Relaxed structures: Cmc21 Ge2ON2(110) on F-43m BeTe(110)

3 cells of Ge2ON2(110) on 4 of BeTe(110), with [1-10] along [001]; the film is strained by +4.2% and +3.3% in the plane and −1.9% along its normal. The learned potential PET-MAD placed the film on the substrate, for up to three pairs of terminations. DFT then relaxed up to 6 Å on each side of the interface, with the rest of the substrate held and the rest of the film rigid, and the same atoms of each slab alone.

The interface (40 Be, 48 Ge, 48 N, 24 O and 40 Te atoms), relaxed in r2SCAN+rVV10:
200
Lattice="0 5.6448 0 -15.966 0 0 0 0 50.4" pbc="T T F"
Te -15.961 1.301 6.582
Te -11.969 1.301 6.582
Te -7.978 1.301 6.582
Te -3.986 1.301 6.582
Be -13.965 2.413 7.223
Be -9.974 2.413 7.223
Be -5.982 2.413 7.223
Be -1.99 2.413 7.223
Be -15.964 0.013 8.664
Be -11.972 0.013 8.664
Be -7.981 0.013 8.664
Be -3.989 0.013 8.664
Te -13.968 4.237 8.746
Te -9.976 4.237 8.746
Te -5.985 4.237 8.746
Te -1.993 4.237 8.746
Te -15.964 1.399 10.711
Te -11.973 1.399 10.711
Te -7.981 1.399 10.711
Te -3.989 1.399 10.711
Be -13.968 2.812 10.737
Be -9.977 2.812 10.737
Be -5.985 2.812 10.737
Be -1.994 2.812 10.737
Be -11.975 0 12.707
Be -7.983 0 12.707
Be -3.991 0 12.707
Be 0 0 12.707
Te -13.97 4.234 12.707
Te -9.979 4.234 12.707
Te -5.987 4.234 12.707
Te -1.996 4.234 12.707
Te -11.975 1.411 14.703
Te -7.983 1.411 14.703
Te -3.991 1.411 14.703
Te 0 1.411 14.703
Be -13.97 2.822 14.703
Be -9.979 2.822 14.703
Be -5.987 2.822 14.703
Be -1.996 2.822 14.703
Be -11.975 0 16.699
Be -7.983 0 16.699
Be -3.991 0 16.699
Be 0 0 16.699
Te -13.97 4.234 16.699
Te -9.979 4.234 16.699
Te -5.987 4.234 16.699
Te -1.996 4.234 16.699
Te -11.975 1.411 18.694
Te -7.983 1.411 18.694
Te -3.991 1.411 18.694
Te 0 1.411 18.694
Be -13.97 2.822 18.694
Be -9.979 2.822 18.694
Be -5.987 2.822 18.694
Be -1.996 2.822 18.694
Te -10.002 4.281 20.612
Be -15.956 0.003 20.7
Be -11.994 0.05 20.728
Te -5.995 4.208 20.664
Te -1.986 4.208 20.691
Te -13.953 4.275 20.656
Be -7.991 5.628 20.694
Be -3.98 5.595 20.669
Be -10.03 2.871 22.526
Be -5.924 2.752 22.606
Te -3.967 1.28 22.685
Te -8.037 1.428 22.703
Te -15.913 1.464 22.651
Be -2.012 2.769 22.681
Be -13.955 2.973 22.673
Te -11.999 1.491 22.765
Te -10.162 4.361 24.437
Te -6.081 4.135 24.527
Te -1.9 4.087 24.663
Te -13.887 4.234 24.731
Be -15.106 0.56 24.762
Be -4.009 0.224 24.968
Be -8.671 0.656 24.958
Be -12.125 0.096 25.053
N -15 1.561 25.973
N -4.102 1.402 26.063
N -9.161 1.631 26.103
Ge -10.801 2.397 26.146
Ge -5.695 2.251 26.291
Ge -0.636 2.414 26.302
N -12.023 0.838 26.666
N -6.695 0.847 27.099
N -1.448 0.993 27.204
Ge -13.86 1.397 27.411
O -11.238 3.488 27.431
O -0.305 3.671 27.45
O -5.854 3.429 27.583
Ge -8.385 1.279 27.714
Ge -3.198 1.265 27.655
Ge -11.111 5.19 27.924
Ge -5.79 5.141 28.012
Ge -0.461 5.319 28.022
N -9.326 5.436 28.279
N -14.634 5.64 28.34
N -4.028 5.445 28.369
O -13.741 2.719 28.577
O -3.287 2.615 28.791
O -8.61 2.566 28.898
Ge -13.774 4.345 29.328
Ge -8.469 4.254 29.419
Ge -3.127 4.255 29.419
N -12.033 4.941 29.485
N -6.762 4.893 29.546
N -1.403 4.864 29.539
N -14.645 4.391 30.982
N -9.342 4.423 31.028
N -4.016 4.406 31.029
Ge -11.12 4.889 31.097
Ge -5.798 4.889 31.097
Ge -0.476 4.889 31.097
O -11.414 0.938 31.507
O -6.092 0.938 31.507
O -0.77 0.938 31.507
N -11.961 3.717 32.253
N -6.639 3.717 32.253
N -1.317 3.717 32.253
Ge -13.78 3.924 32.566
Ge -8.458 3.924 32.566
Ge -3.136 3.924 32.566
Ge -11.119 2.149 32.757
Ge -5.797 2.149 32.757
Ge -0.475 2.149 32.757
N -14.622 2.356 33.071
N -9.3 2.356 33.071
N -3.978 2.356 33.071
O -14.076 5.136 33.815
O -8.754 5.136 33.815
O -3.432 5.136 33.815
Ge -13.782 1.185 34.226
Ge -8.46 1.185 34.226
Ge -3.138 1.185 34.226
N -11.97 1.558 34.276
N -6.648 1.558 34.276
N -1.326 1.558 34.276
N -14.631 1.395 35.845
N -9.309 1.395 35.845
N -3.987 1.395 35.845
Ge -11.12 1.77 35.895
Ge -5.798 1.77 35.895
Ge -0.476 1.77 35.895
O -11.414 3.464 36.305
O -6.092 3.464 36.305
O -0.77 3.464 36.305
N -11.961 0.599 37.051
N -6.639 0.599 37.051
N -1.317 0.599 37.051
Ge -13.78 0.805 37.364
Ge -8.458 0.805 37.364
Ge -3.136 0.805 37.364
Ge -11.119 4.675 37.555
Ge -5.797 4.675 37.555
Ge -0.475 4.675 37.555
N -14.622 4.882 37.869
N -9.3 4.882 37.869
N -3.978 4.882 37.869
O -14.076 2.017 38.612
O -8.754 2.017 38.612
O -3.432 2.017 38.612
Ge -13.782 3.711 39.024
Ge -8.46 3.711 39.024
Ge -3.138 3.711 39.024
N -11.97 4.084 39.073
N -6.648 4.084 39.073
N -1.326 4.084 39.073
N -14.632 3.92 40.643
N -9.31 3.92 40.643
N -3.988 3.92 40.643
Ge -11.123 4.319 40.691
Ge -5.801 4.319 40.691
Ge -0.479 4.319 40.691
O -11.357 0.39 41.017
O -6.035 0.39 41.017
O -0.713 0.39 41.017
N -11.971 3.146 41.856
N -6.649 3.146 41.856
N -1.327 3.146 41.856
Ge -13.792 3.311 42.151
Ge -8.47 3.311 42.151
Ge -3.148 3.311 42.151
Ge -11.154 1.534 42.384
Ge -5.832 1.534 42.384
Ge -0.51 1.534 42.384
N -14.65 1.765 42.69
N -9.328 1.765 42.69
N -4.006 1.765 42.69
Ge -13.58 0.488 43.352
Ge -8.258 0.488 43.352
Ge -2.936 0.488 43.352
O -14.254 4.533 43.385
O -8.932 4.533 43.385
O -3.61 4.533 43.385
N -11.961 0.83 43.816
N -6.639 0.83 43.816
N -1.317 0.83 43.816

The strained slab of Cmc21 Ge2ON2(110) alone (48 Ge, 48 N and 24 O atoms), relaxed in r2SCAN+rVV10:
120
Lattice="0 5.6448 0 -15.966 0 0 0 0 30.72" pbc="T T F"
N -14.609 2.167 6.603
N -9.287 2.167 6.603
N -3.965 2.167 6.603
O -11.617 4.074 7.049
O -6.295 4.074 7.049
O -0.973 4.074 7.049
Ge -10.913 2.487 7.066
Ge -5.591 2.487 7.066
Ge -0.269 2.487 7.066
N -11.991 1.198 7.718
N -6.669 1.198 7.718
N -1.347 1.198 7.718
Ge -13.814 1.432 8.026
Ge -8.492 1.432 8.026
Ge -3.17 1.432 8.026
Ge -11.13 5.304 8.268
Ge -5.808 5.304 8.268
Ge -0.486 5.304 8.268
N -14.631 5.463 8.553
N -9.309 5.463 8.553
N -3.987 5.463 8.553
O -14.012 2.569 9.402
O -8.69 2.569 9.402
O -3.368 2.569 9.402
Ge -13.783 4.29 9.724
Ge -8.461 4.29 9.724
Ge -3.139 4.29 9.724
N -11.97 4.698 9.777
N -6.648 4.698 9.777
N -1.326 4.698 9.777
N -14.628 4.519 11.345
N -9.306 4.519 11.345
N -3.984 4.519 11.345
Ge -11.116 4.891 11.396
Ge -5.794 4.891 11.396
Ge -0.472 4.891 11.396
O -11.41 0.94 11.806
O -6.088 0.94 11.806
O -0.766 0.94 11.806
N -11.957 3.719 12.552
N -6.635 3.719 12.552
N -1.313 3.719 12.552
Ge -13.776 3.926 12.865
Ge -8.454 3.926 12.865
Ge -3.132 3.926 12.865
Ge -11.114 2.151 13.056
Ge -5.792 2.151 13.056
Ge -0.47 2.151 13.056
N -14.618 2.358 13.369
N -9.296 2.358 13.369
N -3.974 2.358 13.369
O -14.072 5.138 14.113
O -8.749 5.138 14.113
O -3.428 5.138 14.113
Ge -13.778 1.186 14.524
Ge -8.456 1.186 14.524
Ge -3.134 1.186 14.524
N -11.965 1.56 14.574
N -6.643 1.56 14.574
N -1.321 1.56 14.574
N -14.626 1.397 16.144
N -9.304 1.397 16.144
N -3.982 1.397 16.144
Ge -11.116 1.772 16.194
Ge -5.794 1.772 16.194
Ge -0.472 1.772 16.194
O -11.41 3.466 16.604
O -6.088 3.466 16.604
O -0.766 3.466 16.604
N -11.957 0.6 17.349
N -6.635 0.6 17.349
N -1.313 0.6 17.349
Ge -13.776 0.807 17.663
Ge -8.454 0.807 17.663
Ge -3.132 0.807 17.663
Ge -11.114 4.677 17.854
Ge -5.792 4.677 17.854
Ge -0.47 4.677 17.854
N -14.618 4.883 18.167
N -9.296 4.883 18.167
N -3.974 4.883 18.167
O -14.072 2.019 18.911
O -8.749 2.019 18.911
O -3.428 2.019 18.911
Ge -13.778 3.712 19.322
Ge -8.456 3.712 19.322
Ge -3.134 3.712 19.322
N -11.965 4.086 19.372
N -6.643 4.086 19.372
N -1.321 4.086 19.372
N -14.628 3.922 20.942
N -9.306 3.922 20.942
N -3.984 3.922 20.942
Ge -11.119 4.321 20.989
Ge -5.797 4.321 20.989
Ge -0.475 4.321 20.989
O -11.353 0.392 21.316
O -6.031 0.392 21.316
O -0.709 0.392 21.316
N -11.967 3.148 22.154
N -6.645 3.148 22.154
N -1.323 3.148 22.154
Ge -13.787 3.312 22.449
Ge -8.465 3.312 22.449
Ge -3.143 3.312 22.449
Ge -11.149 1.536 22.683
Ge -5.827 1.536 22.683
Ge -0.505 1.536 22.683
N -14.646 1.767 22.988
N -9.324 1.767 22.988
N -4.002 1.767 22.988
Ge -13.575 0.489 23.65
Ge -8.253 0.489 23.65
Ge -2.931 0.489 23.65
O -14.249 4.534 23.684
O -8.927 4.534 23.684
O -3.605 4.534 23.684
N -11.956 0.831 24.115
N -6.634 0.831 24.115
N -1.312 0.831 24.115
